Relaxed point defects in Tm2SiO5 (P21/c)

Each is one defect in a periodic cell, named by the atoms that it adds and removes. Nearby atoms may have rearranged, and its site needn't be the most stable one. Unless it was free, the lattice is the bulk crystal's, which may come from another functional.

One interstitial Cu atom (CuO80Si16Tm32, charge +1), loosely relaxed in r2SCAN:
129
Lattice="7.4323 -6.6776 6.4686 7.4323 6.6776 6.4686 -3.1387 0 12.8222" pbc="T T T"
Tm 0.502 0.917 3.038
O 2.671 -2.39 3.316
O 2.62 0.791 3.662
Tm 3.615 -0.818 4.686
Tm 3.038 2.497 4.982
O -0.046 0.384 5.13
O 5.818 -0.48 5.266
O 3.968 -2.555 5.975
O 3.987 0.926 6.317
Si 0.258 -0.628 6.357
O 6.497 -4.755 6.519
Tm 5.994 -2.553 6.527
Si 5.587 0.592 6.503
O 1.871 -0.945 6.558
O 6.521 1.888 6.554
Tm 6.142 4.256 6.657
O 1.841 2.527 6.897
O 0.035 0.44 7.606
O 5.789 -0.473 7.734
Tm 2.797 -2.534 7.952
Cu 7.678 -1.105 7.951
Tm 2.219 0.805 8.178
O 8.192 -3.721 8.398
O 8.185 2.963 8.388
O 4.994 -2.94 8.464
O 5.038 3.752 8.496
O 3.232 -0.806 9.225
Tm 7.96 1.076 9.583
O 3.207 2.378 9.572
Si 8.492 3.999 9.6
O 7.594 5.317 9.613
O 5.707 -5.306 9.72
Si 4.797 -3.987 9.733
Si 8.509 -2.781 9.681
O 1.101 -2.385 9.709
O 5.718 1.357 9.715
O 10.104 -2.419 9.847
O 7.569 -1.455 9.832
Si 4.822 2.694 9.75
Tm 5.303 -0.945 9.88
Tm 5.362 5.73 9.858
O 1.041 0.799 10.09
O 10.056 0.792 10.137
O 8.281 -3.855 10.892
O 5.087 -2.951 10.948
O 8.261 2.942 10.865
O 5.149 3.71 10.972
Tm 2.042 -0.816 11.148
Tm 11.066 -0.831 11.197
Tm 1.454 2.527 11.366
Tm 10.427 2.501 11.435
O -1.608 0.406 11.535
O 7.432 0.448 11.613
O 4.232 -0.434 11.696
O 13.252 -0.464 11.75
O 2.458 -2.546 12.406
O 11.474 -2.555 12.483
Tm 7.156 -4.292 12.727
Tm 7.144 2.418 12.723
O 6.798 -1.947 12.788
Si -1.308 -0.621 12.755
Si 7.701 -0.623 12.808
O 2.411 0.942 12.775
O 11.423 0.937 12.804
O 6.801 4.719 12.84
O 4.94 -4.738 12.944
O 0.305 -0.947 12.94
Tm 4.577 -2.421 13.045
O 9.314 -0.958 13.003
Si 4.027 0.618 12.96
Si 13.03 0.593 13.003
O 4.927 1.941 12.954
Tm 4.581 4.265 13.065
O 0.262 2.548 13.292
O 9.255 2.524 13.35
O -1.524 0.444 14.006
O 7.478 0.42 14.073
O 4.339 -0.423 14.163
O 13.323 -0.426 14.225
Tm 1.277 -2.531 14.319
Tm 10.282 -2.537 14.403
Tm 0.671 0.812 14.566
Tm 9.66 0.797 14.634
O 6.603 -3.718 14.8
O 6.601 2.948 14.798
O 3.465 -2.923 14.878
O 3.482 3.757 14.918
O 1.678 -0.809 15.605
O 10.69 -0.81 15.676
Tm 6.362 -5.735 15.91
Tm 6.367 0.947 15.879
Si 6.913 -2.707 16.029
O 1.642 2.382 15.965
O 10.613 2.37 16.032
Si 6.915 3.98 16.01
O 6.023 5.309 16.028
O 4.137 -5.327 16.117
Si 3.252 -3.996 16.117
O 6.021 -1.376 16.069
O 4.14 1.348 16.14
O 8.531 -2.399 16.217
Tm 3.789 -0.959 16.236
Si 3.259 2.686 16.163
Tm 3.8 5.719 16.265
O 8.479 0.785 16.548
O 6.692 -3.776 17.278
O 3.56 -2.984 17.345
O 6.709 2.933 17.27
O 3.575 3.692 17.398
Tm 9.516 -0.818 17.596
Tm 8.885 2.516 17.824
O 5.904 0.479 17.977
O 11.693 -0.445 18.161
O 9.914 -2.553 18.886
Tm 5.595 -4.296 19.113
O 5.284 -1.91 19.135
Si 6.239 -0.583 19.121
Tm 5.589 2.45 19.093
O 9.86 0.953 19.218
O 5.226 4.732 19.239
O 7.809 -0.938 19.372
Si 11.47 0.614 19.416
O 7.688 2.528 19.758
O 5.942 0.417 20.46
O 11.74 -0.424 20.632
Tm 8.747 -2.545 20.808
Tm 8.14 0.817 21.051
O 9.108 -0.82 22.09
O 9.066 2.379 22.414

One interstitial Cu atom (CuO80Si16Tm32, charge +3), loosely relaxed in r2SCAN:
129
Lattice="7.4323 -6.6776 6.4686 7.4323 6.6776 6.4686 -3.1387 0 12.8222" pbc="T T T"
Tm 0.472 0.815 3.066
O 2.656 -2.4 3.322
O 2.605 0.814 3.682
Tm 3.591 -0.821 4.686
Tm 3.105 2.47 5.041
O -0.073 0.366 5.123
O 5.799 -0.514 5.279
O 3.921 -2.562 5.961
Si 0.252 -0.629 6.36
O 4.047 0.882 6.428
Tm 5.897 -2.577 6.479
Si 5.665 0.556 6.535
O 6.53 -4.736 6.591
O 1.866 -0.926 6.551
O 6.553 1.879 6.553
Tm 6.129 4.279 6.684
O 1.841 2.528 6.861
O 0.028 0.459 7.593
O 6.086 -0.519 7.742
Cu 7.954 -1.458 7.934
Tm 2.75 -2.528 7.955
Tm 2.22 0.816 8.176
O 8.169 -3.301 8.318
O 8.186 2.968 8.353
O 4.987 -2.902 8.453
O 5.018 3.771 8.508
O 3.249 -0.787 9.206
Tm 7.898 1.094 9.533
O 3.178 2.404 9.581
Si 8.484 3.985 9.585
O 7.587 5.305 9.612
O 5.729 -5.271 9.697
Si 4.798 -3.965 9.72
O 1.108 -2.348 9.663
O 7.664 -1.333 9.742
O 5.67 1.354 9.672
Si 8.554 -2.739 9.83
Si 4.796 2.705 9.752
Tm 5.261 -0.916 9.878
Tm 5.329 5.724 9.866
O 10.118 -2.428 9.997
O 1.036 0.814 10.086
O 10.02 0.783 10.111
O 8.211 -3.906 10.842
O 8.222 2.913 10.828
O 5.104 -2.922 10.929
O 5.156 3.699 10.983
Tm 2.019 -0.801 11.145
Tm 11.085 -0.798 11.238
Tm 1.459 2.536 11.357
Tm 10.388 2.492 11.415
O -1.588 0.442 11.54
O 7.384 0.393 11.556
O 4.201 -0.427 11.695
O 13.27 -0.439 11.767
O 2.423 -2.541 12.403
O 11.486 -2.54 12.505
Tm 7.123 -4.305 12.743
Tm 7.117 2.422 12.697
O 6.813 -1.969 12.759
Si -1.315 -0.565 12.779
Si 7.691 -0.629 12.793
O 2.394 0.961 12.795
O 11.443 0.973 12.807
O 6.804 4.715 12.842
O 4.92 -4.729 12.937
Tm 4.553 -2.42 13.033
O 0.285 -0.911 12.982
O 9.309 -0.938 12.983
Si 4.01 0.624 12.967
Si 13.047 0.613 13.026
O 4.919 1.94 12.962
Tm 4.586 4.273 13.073
O 9.232 2.524 13.326
O 7.454 0.436 14.03
O -1.547 0.536 14.014
O 4.341 -0.428 14.159
O 13.331 -0.41 14.247
Tm 1.247 -2.525 14.322
Tm 10.257 -2.525 14.412
Tm 0.681 0.837 14.573
Tm 9.649 0.812 14.625
O 6.57 -3.68 14.796
O 6.586 2.978 14.777
O 3.447 -2.912 14.883
O 3.498 3.762 14.94
O 1.653 -0.805 15.613
O 10.683 -0.795 15.662
Tm 6.353 0.982 15.838
Tm 6.364 -5.722 15.897
Si 6.906 -2.676 16.024
O 1.651 2.399 15.989
O 10.616 2.385 16.022
Si 6.923 4.022 15.976
O 6.024 5.348 16.014
O 4.141 -5.331 16.113
Si 3.254 -4.002 16.108
O 6.016 -1.341 16.137
O 4.131 1.334 16.15
O 8.525 -2.38 16.197
Tm 3.761 -0.961 16.212
Si 3.273 2.688 16.185
Tm 3.804 5.728 16.268
O 8.465 0.797 16.522
O 6.727 2.995 17.247
O 6.696 -3.75 17.271
O 3.587 -3.015 17.357
O 3.632 3.678 17.429
Tm 9.516 -0.802 17.578
Tm 8.87 2.511 17.819
O 5.95 0.61 17.98
O 11.68 -0.433 18.155
O 9.917 -2.543 18.884
Tm 5.591 -4.299 19.029
O 5.24 -1.803 19.023
Si 6.283 -0.505 19.035
Tm 5.553 2.579 19.022
O 9.84 0.965 19.218
O 7.811 -0.924 19.323
O 5.204 4.804 19.266
Si 11.45 0.621 19.413
O 7.656 -4.082 19.78
O 7.631 2.504 19.77
O 5.846 0.222 20.493
O 11.712 -0.421 20.628
Tm 8.807 -2.54 20.787
Tm 8.155 0.826 21.081
O 9.092 -0.828 22.099
O 9.065 2.372 22.421

One interstitial Cu atom (CuO80Si16Tm32, charge -1), loosely relaxed in r2SCAN:
129
Lattice="7.4323 -6.6776 6.4686 7.4323 6.6776 6.4686 -3.1387 0 12.8222" pbc="T T T"
Tm 0.651 0.802 3.136
O 2.675 -2.364 3.421
O 2.692 0.803 3.707
Tm 3.666 -0.822 4.724
Tm 3.043 2.528 4.992
O 0.015 0.39 5.171
O 5.853 -0.383 5.286
O 4.049 -2.478 6.062
Si 0.277 -0.635 6.398
O 4.003 0.963 6.359
Si 5.618 0.682 6.548
O 6.517 1.995 6.545
Tm 6.152 -2.22 6.615
O 1.888 -0.938 6.607
Tm 6.157 4.335 6.641
O 1.844 2.515 6.91
O 0.034 0.429 7.639
Cu 6.507 -4.586 7.749
O 5.916 -0.334 7.78
Tm 2.863 -2.526 7.937
Tm 2.237 0.799 8.199
O 8.235 -3.814 8.438
O 8.269 2.942 8.4
O 5.109 -2.886 8.524
O 5.041 3.75 8.484
O 3.285 -0.804 9.23
Tm 7.979 0.951 9.505
Si 8.507 -2.733 9.643
O 7.595 -1.424 9.596
O 3.219 2.379 9.583
O 7.602 5.267 9.637
O 5.804 -5.23 9.722
Si 8.521 3.94 9.653
Si 4.825 -3.935 9.794
O 1.109 -2.387 9.752
O 10.115 -2.417 9.792
O 5.735 1.391 9.758
Si 4.835 2.712 9.753
Tm 5.357 5.737 9.771
Tm 5.394 -0.903 9.91
O 1.063 0.792 10.109
O 10.06 0.778 10.139
O 8.291 -3.777 10.902
O 8.26 2.859 10.866
O 5.097 -2.924 11.013
O 5.129 3.756 10.956
Tm 2.082 -0.822 11.161
Tm 11.096 -0.82 11.179
O 12.757 1.793 11.421
Tm 1.493 2.53 11.354
Tm 10.641 2.445 11.457
O 7.366 0.336 11.578
O -1.594 0.457 11.581
O 4.248 -0.419 11.707
O 13.267 -0.578 11.764
O 2.507 -2.564 12.422
O 11.465 -2.562 12.472
Tm 7.171 -4.278 12.732
Tm 7.196 2.387 12.704
Si 7.663 -0.663 12.823
Si -1.26 -0.61 12.762
Si 12.956 0.722 12.832
O 2.444 0.965 12.801
O 6.826 4.712 12.835
O 4.962 -4.744 12.948
O 6.753 -1.979 12.853
O 0.362 -0.925 12.879
O 11.244 0.717 12.922
O 4.958 1.952 12.94
O 9.249 -1.044 13.024
Si 4.06 0.624 12.968
Tm 4.607 4.27 13.045
Tm 4.563 -2.463 13.174
O 0.293 2.557 13.286
O 9.302 2.549 13.357
O 7.477 0.441 14.048
O -1.419 0.398 14.065
O 4.36 -0.413 14.179
O 13.238 -0.427 14.166
Tm 1.355 -2.541 14.326
Tm 10.295 -2.53 14.391
Tm 0.744 0.817 14.564
Tm 9.688 0.776 14.582
O 6.634 -3.74 14.809
O 6.634 2.958 14.787
O 3.491 3.77 14.887
O 3.486 -2.905 15.045
O 1.699 -0.797 15.629
O 10.675 -0.818 15.689
Tm 6.342 -5.722 15.932
Tm 6.375 0.944 15.905
Si 6.947 -2.704 16.014
O 6.073 -1.368 16.025
O 1.664 2.405 15.955
O 10.675 2.378 16.014
Si 6.922 3.976 16.016
O 4.151 -5.331 16.116
O 4.163 1.368 16.106
Si 3.285 2.704 16.143
O 6.036 5.313 16.052
O 8.563 -2.405 16.2
Tm 3.827 -1.014 16.256
Tm 3.79 5.737 16.257
Si 3.085 -4.124 16.427
O 8.484 0.8 16.554
O 6.691 2.902 17.249
O 6.738 -3.752 17.276
O 3.612 3.708 17.368
O 3.672 -2.941 17.467
Tm 9.516 -0.795 17.59
Tm 8.879 2.523 17.825
O 5.819 0.395 17.997
O 11.722 -0.414 18.128
O 9.923 -2.53 18.872
Tm 5.665 -4.212 19.103
Tm 5.59 2.439 19.102
Si 6.155 -0.603 19.228
O 9.876 0.945 19.195
O 5.275 4.742 19.236
O 5.277 -1.941 19.316
O 7.767 -0.936 19.387
Si 11.484 0.614 19.405
O 7.7 2.551 19.684
O 5.93 0.458 20.472
O 11.768 -0.431 20.609
Tm 8.75 -2.509 20.798
Tm 8.112 0.846 21.014
O 9.124 -0.791 22.06
O 8.998 2.468 22.129

One interstitial Cu atom (CuO80Si16Tm32, charge -3), loosely relaxed in r2SCAN:
129
Lattice="7.4323 -6.6776 6.4686 7.4323 6.6776 6.4686 -3.1387 0 12.8222" pbc="T T T"
Tm 0.584 0.769 3.102
O 2.685 -2.379 3.431
O 2.651 0.773 3.727
Tm 3.657 -0.806 4.735
Tm 2.95 2.63 4.916
O -0.099 0.327 5.144
O 5.827 -0.348 5.265
O 4.018 -2.457 6.087
O 4.072 4.103 6.071
Si 0.219 -0.648 6.392
O 3.962 0.992 6.354
Si 5.574 0.702 6.529
O 1.837 -0.937 6.594
O 6.511 1.993 6.551
Tm 6.168 -2.233 6.653
Tm 6.166 4.358 6.656
O 1.783 2.544 6.862
O -0.012 0.44 7.612
O 5.821 -0.332 7.75
Cu 6.676 -4.415 7.873
Tm 2.828 -2.523 7.954
Tm 2.217 0.795 8.13
O 8.295 2.9 8.42
O 4.985 -2.907 8.529
O 5.092 3.741 8.511
O 3.26 -0.788 9.224
O 7.529 -1.439 9.422
Si 8.479 -2.798 9.467
Tm 8.02 0.879 9.524
O 3.258 2.336 9.515
O 5.684 -5.317 9.719
O 1.075 -2.37 9.739
Si 4.87 2.679 9.747
Si 8.536 3.904 9.669
O 7.599 5.209 9.652
Si 4.793 -3.976 9.799
O 5.775 1.36 9.785
Tm 5.363 5.718 9.797
Tm 5.409 -0.967 9.854
O 1.057 0.771 10.045
O 10.088 0.829 10.148
O 9.747 -2.16 10.496
O 8.185 -3.977 10.693
O 8.273 2.845 10.893
O 5.164 -2.99 11.018
O 5.103 3.708 10.975
Tm 2.104 -0.806 11.148
Tm 11.063 -0.779 11.293
Tm 1.556 2.501 11.253
O 12.735 1.801 11.42
Tm 10.649 2.464 11.5
O 7.472 0.312 11.59
O -1.576 0.49 11.594
O 4.356 -0.514 11.704
O 13.3 -0.54 11.811
O 2.517 -2.567 12.396
Tm 7.136 -4.286 12.632
O 2.54 0.896 12.651
Tm 7.199 2.37 12.709
O 6.803 -1.991 12.835
Si -1.247 -0.579 12.761
O 0.368 -0.921 12.891
Si 7.706 -0.673 12.851
Si 4.121 0.57 12.922
Si 13.023 0.782 12.915
O 5 1.91 12.937
O 6.792 4.683 12.86
O 4.933 -4.77 12.951
O 11.285 0.777 13.019
O 0.515 2.355 13.075
Tm 4.569 4.24 13.054
Tm 4.585 -2.478 13.168
O 9.282 -0.997 13.172
O 9.281 2.539 13.394
O -1.41 0.43 14.072
O 7.443 0.444 14.054
O 4.378 -0.427 14.175
O 13.299 -0.435 14.215
Tm 1.36 -2.53 14.309
Tm 10.318 -2.554 14.393
Tm 9.69 0.768 14.621
Tm 0.693 0.851 14.621
O 6.579 -3.721 14.778
O 6.596 2.965 14.799
O 3.434 3.74 14.869
O 3.479 -2.898 15.014
O 1.685 -0.783 15.612
O 10.68 -0.845 15.712
Tm 6.34 0.956 15.896
Tm 6.312 -5.696 15.95
Si 6.926 -2.707 15.998
O 6.067 -1.356 16.043
O 1.609 2.438 16.007
Si 6.887 3.996 16.02
O 4.115 -5.328 16.102
O 4.112 1.373 16.097
O 10.614 2.387 16.093
O 5.989 5.324 16.053
O 8.552 -2.417 16.154
Si 3.241 2.716 16.15
Tm 3.8 -1.018 16.252
Si 3.049 -4.124 16.434
O 8.452 0.792 16.556
O 6.725 -3.747 17.262
O 6.675 2.925 17.256
O 3.55 -2.889 17.433
O 3.615 3.722 17.363
Tm 9.498 -0.812 17.59
Tm 8.865 2.521 17.816
O 5.827 0.465 17.992
O 11.701 -0.449 18.147
O 9.919 -2.541 18.832
Tm 5.587 2.457 19.118
O 5.234 -1.89 19.166
Si 6.148 -0.583 19.181
O 9.852 0.93 19.185
Tm 5.806 -4.126 19.267
O 7.752 -0.955 19.319
O 5.299 4.758 19.261
Si 11.457 0.591 19.406
O 7.698 2.545 19.685
O 5.948 0.432 20.465
O 11.71 -0.452 20.617
Tm 8.633 -2.57 20.722
Tm 8.106 0.826 21.039
O 6.548 -3.28 21.211
O 9.033 -0.872 22.072
O 8.992 2.464 22.099
Tm 11.148 -0.939 22.726

One interstitial Cu atom (CuO80Si16Tm32, charge -2, atomic moments summing to 0.7 μB), loosely relaxed in r2SCAN:
129
Lattice="7.4323 -6.6776 6.4686 7.4323 6.6776 6.4686 -3.1387 0 12.8222" pbc="T T T"
Tm 0.599 0.747 3.086
O 2.683 -2.377 3.432
O 2.655 0.779 3.726
Tm 3.656 -0.81 4.73
Tm 3.006 2.59 4.961
O -0.072 0.344 5.133
O 5.826 -0.352 5.268
O 4.018 -2.459 6.08
O 4.091 4.103 6.087
Si 0.228 -0.641 6.383
O 3.976 0.991 6.363
Si 5.589 0.696 6.537
Tm 6.151 -2.226 6.632
O 1.845 -0.933 6.593
O 6.519 1.992 6.559
Tm 6.185 4.336 6.666
O 1.789 2.54 6.836
O -0.009 0.447 7.603
Cu 6.557 -4.495 7.845
O 5.848 -0.336 7.758
Tm 2.824 -2.521 7.95
Tm 2.214 0.795 8.139
O 9.538 -3.259 8.391
O 8.29 2.911 8.415
O 5.009 -2.92 8.523
O 5.093 3.759 8.516
O 3.272 -0.79 9.218
O 7.542 -1.48 9.419
Tm 8.012 0.913 9.518
O 3.251 2.346 9.511
Si 8.603 -2.683 9.613
O 5.689 -5.301 9.717
O 1.081 -2.369 9.734
Si 4.862 2.69 9.747
Si 8.535 3.91 9.668
O 7.598 5.216 9.651
Si 4.782 -3.968 9.809
O 5.768 1.371 9.776
Tm 5.358 5.72 9.804
Tm 5.403 -0.95 9.864
O 1.055 0.773 10.049
O 10.084 0.813 10.161
O 8.153 -3.942 10.619
O 9.832 -2.163 10.561
O 8.273 2.842 10.885
O 5.151 -2.972 11.017
O 5.095 3.717 10.976
Tm 2.099 -0.812 11.149
Tm 11.11 -0.754 11.318
Tm 1.545 2.503 11.266
O 12.767 1.798 11.458
Tm 10.652 2.468 11.485
O 7.454 0.297 11.566
O -1.586 0.494 11.594
O 4.334 -0.497 11.702
O 13.316 -0.559 11.806
O 2.515 -2.569 12.402
Tm 7.13 -4.283 12.627
O 2.517 0.903 12.681
Tm 7.195 2.374 12.706
O 6.808 -1.997 12.822
Si 7.701 -0.671 12.842
Si -1.246 -0.582 12.754
O 6.797 4.692 12.844
O 4.935 -4.769 12.938
O 0.371 -0.921 12.886
Si 4.107 0.578 12.931
Si 13.015 0.74 12.887
O 4.99 1.915 12.936
O 11.296 0.759 13.027
O 0.477 2.384 13.1
Tm 4.57 4.24 13.054
Tm 4.581 -2.476 13.171
O 9.282 -0.99 13.16
O 9.292 2.535 13.377
O 7.437 0.449 14.04
O -1.401 0.428 14.068
O 4.372 -0.43 14.174
O 13.345 -0.408 14.207
Tm 1.358 -2.544 14.314
Tm 10.311 -2.547 14.399
Tm 0.712 0.83 14.599
Tm 9.675 0.77 14.622
O 6.584 -3.724 14.768
O 6.602 2.966 14.793
O 3.423 3.744 14.868
O 3.473 -2.915 15.018
O 1.686 -0.795 15.617
O 10.685 -0.835 15.705
Tm 6.311 -5.704 15.938
Tm 6.338 0.956 15.893
Si 6.928 -2.708 15.988
O 6.067 -1.358 16.033
O 1.593 2.44 15.995
Si 6.894 3.993 16.017
O 4.112 -5.339 16.101
O 4.1 1.369 16.093
O 10.61 2.394 16.09
Si 3.23 2.713 16.145
O 5.993 5.321 16.053
O 8.554 -2.419 16.152
Tm 3.805 -1.017 16.253
Si 3.064 -4.122 16.427
O 8.452 0.788 16.552
O 6.724 -3.75 17.253
O 6.681 2.921 17.254
O 3.572 -2.899 17.435
O 3.6 3.714 17.363
Tm 9.495 -0.813 17.59
Tm 8.867 2.518 17.818
O 5.82 0.457 17.993
O 11.7 -0.446 18.142
O 9.905 -2.539 18.847
Tm 5.598 2.451 19.113
Tm 5.784 -4.129 19.223
O 5.215 -1.892 19.176
Si 6.136 -0.588 19.188
O 9.85 0.926 19.19
O 7.739 -0.963 19.331
O 5.303 4.755 19.254
Si 11.456 0.592 19.404
O 7.7 2.538 19.695
O 5.943 0.429 20.474
O 11.719 -0.451 20.613
Tm 8.626 -2.57 20.721
Tm 8.105 0.822 21.044
O 9.031 -0.876 22.078
O 8.982 2.461 22.143
Tm 11.161 -0.956 22.71

One interstitial Cu atom (CuO80Si16Tm32, atomic moments summing to 0.8 μB), loosely relaxed in r2SCAN:
129
Lattice="7.4323 -6.6776 6.4686 7.4323 6.6776 6.4686 -3.1387 0 12.8222" pbc="T T T"
O 2.637 -2.399 3.331
O 2.619 0.806 3.65
Tm 3.618 -0.827 4.7
Tm 3.027 2.526 4.948
O -0.006 0.391 5.106
O 5.811 -0.436 5.263
O 4.026 -2.555 5.985
Si 0.296 -0.636 6.324
O 3.977 0.937 6.322
O 6.494 -4.739 6.541
O 1.911 -0.951 6.5
Si 5.583 0.601 6.534
Tm 6.127 -2.418 6.63
O 6.478 1.925 6.581
Tm 6.128 4.231 6.729
O 1.87 2.537 6.883
O 0.102 0.424 7.584
O 5.859 -0.439 7.745
Tm 2.837 -2.544 7.898
Tm 2.241 0.802 8.161
O 8.181 2.962 8.339
O 8.202 -3.74 8.381
O 5.035 -2.927 8.458
O 5.008 3.765 8.537
O 3.225 -0.818 9.191
Tm 7.928 -5.734 9.482
Tm 7.844 0.93 9.481
Si 8.486 -2.709 9.601
O 7.563 -1.401 9.608
O 3.174 2.4 9.594
Si 8.466 3.959 9.588
O 7.584 5.293 9.593
Si 4.778 -3.982 9.707
O 1.116 -2.447 9.68
O 5.655 1.345 9.703
O 5.698 -5.292 9.755
O 10.095 -2.371 9.808
Tm 5.327 -0.973 9.841
Si 4.793 2.688 9.779
Tm 5.388 5.713 9.881
O 1.018 0.8 10.079
O 9.94 0.761 10.213
O 8.216 2.883 10.817
O 8.278 -3.774 10.854
O 4.982 -2.923 10.916
O 5.174 3.671 11.005
Tm 2.039 -0.815 11.107
Tm 11.048 -0.82 11.252
Tm 1.443 2.534 11.368
Tm 10.415 2.529 11.422
O -1.698 0.373 11.483
O 7.333 0.375 11.563
O 4.211 -0.436 11.674
O 13.26 -0.492 11.832
O 2.415 -2.534 12.395
O 11.471 -2.552 12.507
Tm 7.207 -4.273 12.7
Si -1.332 -0.62 12.72
Tm 7.116 2.385 12.662
O 6.765 -1.983 12.779
Si 7.654 -0.648 12.78
O 2.383 0.931 12.765
O 11.418 0.928 12.821
O 6.857 4.701 12.814
O 5.062 -4.689 12.86
O 0.273 -0.957 12.901
Si 4 0.601 12.946
Tm 4.536 -2.445 13.025
O 9.273 -0.973 12.993
Si 13.031 0.611 13.047
O 4.888 1.932 12.959
Tm 4.625 4.275 13.099
O 9.228 2.523 13.319
O 0.262 2.577 13.292
O -1.532 0.441 13.972
O 7.435 0.416 14.024
O 4.302 -0.445 14.149
Tm 1.252 -2.548 14.294
O 13.332 -0.402 14.274
Tm 10.262 -2.529 14.42
Tm 0.661 0.823 14.548
Tm 9.63 0.794 14.602
O 6.646 -3.756 14.793
O 6.565 2.937 14.753
O 3.409 -2.955 14.886
O 3.514 3.847 14.983
O 1.655 -0.814 15.584
O 10.7 -0.792 15.683
Tm 6.346 -5.754 15.834
Tm 6.345 0.894 15.87
O 1.636 2.41 15.925
O 10.61 2.371 15.908
Si 6.908 -2.725 16.016
O 5.991 -1.412 16.005
Si 6.936 3.917 15.983
O 4.119 1.354 16.099
Si 3.247 2.693 16.147
O 6.102 5.271 16.098
O 4.059 -5.321 16.19
Si 3.169 -3.973 16.171
O 8.518 -2.391 16.212
Tm 3.764 -0.967 16.239
O 8.434 0.761 16.478
Tm 3.998 5.597 16.583
O 6.681 2.863 17.228
O 6.682 -3.788 17.266
O 3.531 -2.944 17.369
O 3.559 3.619 17.451
Tm 9.553 -0.782 17.573
Tm 8.887 2.515 17.746
O 5.817 0.379 17.977
O 11.819 -0.57 18.221
O 10.105 1.068 18.639
O 9.909 -2.526 18.904
Tm 5.576 -4.262 19.104
Tm 5.549 2.379 19.054
O 5.181 4.74 19.141
O 5.222 -1.978 19.205
Si 6.09 -0.633 19.214
Si 11.59 0.663 19.319
O 7.704 -0.9 19.49
O 7.677 2.486 19.739
O 5.765 0.423 20.451
O 12.144 -0.326 20.642
Tm 8.726 -2.47 20.811
Cu 10.323 0.339 21.142
Tm 7.852 0.846 21.146
O 9.107 -0.794 22.212
O 8.968 2.43 22.533

One interstitial Cu atom (CuO80Si16Tm32, charge +2, atomic moments summing to 1 μB), loosely relaxed in r2SCAN:
129
Lattice="7.4323 -6.6776 6.4686 7.4323 6.6776 6.4686 -3.1387 0 12.8222" pbc="T T T"
Tm 0.488 0.865 3.057
O 2.66 -2.407 3.317
O 2.616 0.802 3.68
Tm 3.597 -0.827 4.683
Tm 3.088 2.471 5.036
O -0.063 0.369 5.124
O 5.8 -0.513 5.277
O 3.925 -2.566 5.963
Si 0.252 -0.631 6.358
O 4.035 0.879 6.416
Tm 5.915 -2.584 6.474
Si 5.651 0.555 6.534
O 6.542 1.879 6.545
O 6.526 -4.748 6.567
O 1.866 -0.936 6.555
Tm 6.139 4.265 6.679
O 1.848 2.521 6.886
O 0.031 0.449 7.599
O 6.048 -0.512 7.744
Cu 7.876 -1.469 7.947
Tm 2.762 -2.536 7.955
Tm 2.225 0.806 8.18
O 8.193 -3.436 8.361
O 4.99 -2.918 8.449
O 8.18 2.953 8.364
O 5.03 3.761 8.51
O 3.254 -0.801 9.208
Tm 7.919 1.055 9.549
O 3.191 2.394 9.583
Si 8.483 3.98 9.587
O 7.599 5.311 9.606
O 5.726 -5.283 9.702
Si 4.798 -3.975 9.718
O 1.106 -2.364 9.674
O 5.682 1.345 9.681
Si 8.545 -2.761 9.817
O 7.627 -1.392 9.811
Si 4.809 2.695 9.755
Tm 5.287 -0.937 9.882
Tm 5.348 5.722 9.866
O 10.12 -2.435 9.978
O 1.042 0.803 10.09
O 10.029 0.774 10.128
O 8.232 2.916 10.838
O 8.253 -3.908 10.888
O 5.092 -2.936 10.931
O 5.161 3.694 10.983
Tm 2.032 -0.813 11.143
Tm 11.08 -0.817 11.231
Tm 1.459 2.531 11.36
Tm 10.389 2.486 11.419
O -1.594 0.435 11.544
O 7.396 0.435 11.593
O 4.215 -0.433 11.694
O 13.268 -0.453 11.762
O 2.434 -2.548 12.4
O 11.487 -2.552 12.508
Tm 7.138 -4.307 12.747
Tm 7.127 2.414 12.705
O 6.807 -1.96 12.767
Si -1.312 -0.583 12.773
Si 7.692 -0.621 12.798
O 2.4 0.947 12.787
O 11.441 0.96 12.805
O 6.803 4.715 12.84
O 4.928 -4.737 12.938
Tm 4.563 -2.425 13.034
O 0.294 -0.925 12.968
O 9.311 -0.946 12.987
Si 4.016 0.615 12.965
Si 13.045 0.602 13.018
O 4.919 1.934 12.964
Tm 4.589 4.265 13.073
O 9.239 2.516 13.338
O 0.248 2.573 13.306
O -1.534 0.507 14.015
O 7.467 0.421 14.06
O 4.333 -0.435 14.161
O 13.33 -0.419 14.24
Tm 1.256 -2.539 14.318
Tm 10.27 -2.532 14.414
Tm 0.682 0.824 14.574
Tm 9.653 0.797 14.632
O 6.583 -3.696 14.8
O 6.587 2.965 14.786
O 3.451 -2.929 14.871
O 3.497 3.755 14.935
O 1.662 -0.817 15.611
O 10.69 -0.805 15.67
Tm 6.365 -5.728 15.907
Tm 6.36 0.965 15.861
Si 6.91 -2.69 16.029
O 1.653 2.386 15.981
O 10.616 2.375 16.02
Si 6.918 4.005 15.988
O 6.025 5.334 16.024
O 4.138 -5.338 16.111
Si 3.241 -4.016 16.097
O 6.017 -1.358 16.109
O 8.528 -2.389 16.206
Tm 3.774 -0.975 16.225
O 4.137 1.331 16.152
Si 3.272 2.681 16.181
Tm 3.801 5.72 16.265
O 8.475 0.79 16.533
O 6.698 -3.767 17.273
O 3.542 -3.014 17.337
O 6.723 2.974 17.258
O 3.615 3.679 17.42
Tm 9.512 -0.811 17.589
Tm 8.871 2.504 17.824
O 5.951 0.568 17.987
O 11.686 -0.441 18.156
O 9.921 -2.553 18.888
O 5.255 -1.853 19.009
Tm 5.57 2.523 19.049
Tm 5.604 -4.284 19.074
Si 6.26 -0.547 19.065
O 9.847 0.953 19.218
O 7.81 -0.943 19.333
O 5.216 4.778 19.26
Si 11.458 0.614 19.415
O 7.652 2.507 19.765
O 5.879 0.253 20.496
O 11.726 -0.428 20.628
Tm 8.789 -2.546 20.796
Tm 8.123 0.804 21.062
O 9.095 -0.829 22.095
O 9.056 2.357 22.4
